Relaxed structures: In0.25Ga0.75As/In0.4375Al0.0625Ga0.5As0.875Sb0.125 on In0.625Ga0.375As(001)

Each layer is strained to the substrate's lattice, and an alloy is one quasirandom cell.

Bulk In0.25Ga0.75As, strained in its (001) plane (16 As, 12 Ga and 4 In atoms), relaxed in r2SCAN+rVV10:
32
Lattice="8.3764 0 0 0 8.3764 0 0 0 11.2123" pbc="T T T"
Ga 4.235 4.204 0.673
Ga 8.322 4.21 0.664
Ga 4.249 8.358 0.682
In 8.327 8.358 0.679
As 2.088 4.187 1.928
As 2.196 0.001 2.011
As 6.279 4.203 2.128
As 6.193 8.367 2.211
In 2.109 2.116 3.524
Ga 6.263 2.111 3.548
In 2.109 6.261 3.521
Ga 6.263 6.269 3.536
As 4.275 2.105 5.015
As 8.286 2.093 4.985
As 4.29 6.27 4.987
As 8.272 6.283 4.957
Ga 4.234 4.205 6.334
Ga 8.321 4.206 6.325
Ga 4.236 8.357 6.341
Ga 8.324 8.358 6.332
As 2.101 4.276 7.602
As 2.091 8.286 7.63
As 6.266 4.188 7.734
As 6.283 0 7.761
In 2.115 2.109 9.087
Ga 6.269 2.111 9.099
Ga 2.111 6.264 9.066
Ga 6.272 6.265 9.092
As 8.369 6.193 10.405
As 8.274 2.188 10.489
As 4.206 6.282 10.483
As 4.298 2.091 10.567

Bulk In0.4375Al0.0625Ga0.5As0.875Sb0.125, strained in its (001) plane (1 Al, 14 As, 8 Ga, 7 In and 2 Sb atoms), relaxed in r2SCAN+rVV10:
32
Lattice="8.3764 0 0 0 8.3764 0 0 0 11.7375" pbc="T T T"
In 0.029 4.228 0.709
Ga 4.165 4.242 0.684
In 0.044 8.34 0.68
Al 4.153 8.329 0.675
As 6.163 4.207 2.059
As 6.177 8.35 2.074
As 2.221 4.304 2.186
As 2.21 8.242 2.203
In 2.239 2.095 3.62
In 6.136 2.114 3.582
Ga 2.164 6.257 3.699
In 6.238 6.251 3.668
As 0.1 6.162 5.081
Sb 8.358 2.197 5.186
As 4.11 6.269 5.223
As 4.209 2.105 5.337
In 8.308 8.245 6.639
Ga 4.23 8.341 6.593
Ga 4.169 4.226 6.664
Ga 0.035 4.306 6.714
As 6.265 4.312 8.019
As 2.125 4.215 8.119
As 6.155 8.263 8.101
Sb 2.192 0.004 8.195
In 6.227 2.122 9.52
Ga 6.21 6.261 9.524
Ga 2.142 2.215 9.597
Ga 2.146 6.187 9.598
As 8.356 6.266 10.812
As 0.089 2.115 10.924
As 4.191 6.257 11
As 4.09 2.125 11.114

A superlattice of the two layers (2 Al, 45 As, 27 Ga, 19 In and 3 Sb atoms), relaxed in r2SCAN:
96
Lattice="8.3764 0 0 0 8.3764 0 0 0 34.4275" pbc="T T T"
Ga 4.209 4.209 0.708
Ga 8.355 4.294 0.722
In 8.353 8.275 0.731
Ga 4.21 8.357 0.736
As 2.096 4.213 2.002
As 6.277 4.225 2.137
As 2.191 8.363 2.095
As 6.188 8.357 2.22
Ga 6.27 2.114 3.545
In 2.099 2.122 3.56
In 2.123 6.263 3.601
Ga 6.246 6.274 3.56
As 4.283 2.11 5.02
As 8.276 2.097 4.999
As 4.302 6.274 5.037
As 8.258 6.285 4.976
Ga 8.313 4.208 6.332
Ga 8.317 8.362 6.336
Ga 4.238 4.199 6.353
Ga 4.24 8.37 6.358
As 2.093 4.275 7.6
As 2.084 8.291 7.627
As 6.271 4.187 7.738
As 6.287 0.007 7.763
In 2.103 2.11 9.081
Ga 6.275 2.114 9.087
Ga 2.101 6.266 9.056
Ga 6.276 6.268 9.076
As 8.362 6.196 10.402
As 4.205 6.282 10.443
As 4.298 2.094 10.527
As 8.267 2.19 10.485
Ga 4.234 4.206 11.83
Ga 4.251 8.359 11.834
Ga 8.311 4.21 11.868
In 8.313 8.362 11.884
As 2.104 4.184 13.086
As 2.212 0.007 13.159
As 6.248 4.201 13.309
As 6.16 8.368 13.39
In 2.142 6.266 14.649
In 2.154 2.113 14.671
Ga 6.214 2.111 14.728
Ga 6.225 6.266 14.707
As 8.3 2.086 16.045
As 8.292 6.285 16.021
As 4.265 6.277 16.19
As 4.254 2.097 16.259
In 0.011 4.198 17.575
Ga 4.204 4.227 17.552
Al 4.213 8.334 17.583
In 8.372 8.36 17.596
As 6.172 4.206 18.958
As 2.229 4.278 19.014
As 2.215 8.253 19.04
As 6.177 8.343 19.031
In 2.246 2.088 20.477
In 6.135 2.124 20.482
Ga 2.169 6.247 20.522
In 6.243 6.233 20.574
As 0.123 6.155 21.933
Sb 8.374 2.201 22.046
As 4.094 6.261 22.079
As 4.197 2.105 22.207
Ga 4.222 8.334 23.446
Ga 4.162 4.225 23.518
In 8.317 8.241 23.479
Ga 0.048 4.307 23.564
As 6.269 4.309 24.849
As 6.16 8.258 24.93
Sb 2.189 0.003 25.043
As 2.126 4.214 24.965
In 6.231 2.119 26.346
Ga 6.216 6.257 26.345
Ga 2.14 2.218 26.432
Ga 2.144 6.183 26.431
As 8.356 6.258 27.633
As 0.09 2.12 27.75
As 4.194 6.255 27.808
As 4.092 2.127 27.93
Ga 4.17 4.248 29.227
In 0.056 8.336 29.22
Al 4.147 8.324 29.202
In 0.026 4.23 29.274
As 6.157 4.207 30.61
As 6.173 8.343 30.568
As 2.231 4.313 30.728
As 2.219 8.233 30.736
In 2.252 2.093 32.132
In 6.123 2.081 32.084
Ga 2.175 6.26 32.248
In 6.233 6.278 32.182
As 0.081 6.193 33.591
Sb 8.353 2.182 33.652
As 4.213 2.083 33.845
As 4.139 6.292 33.765
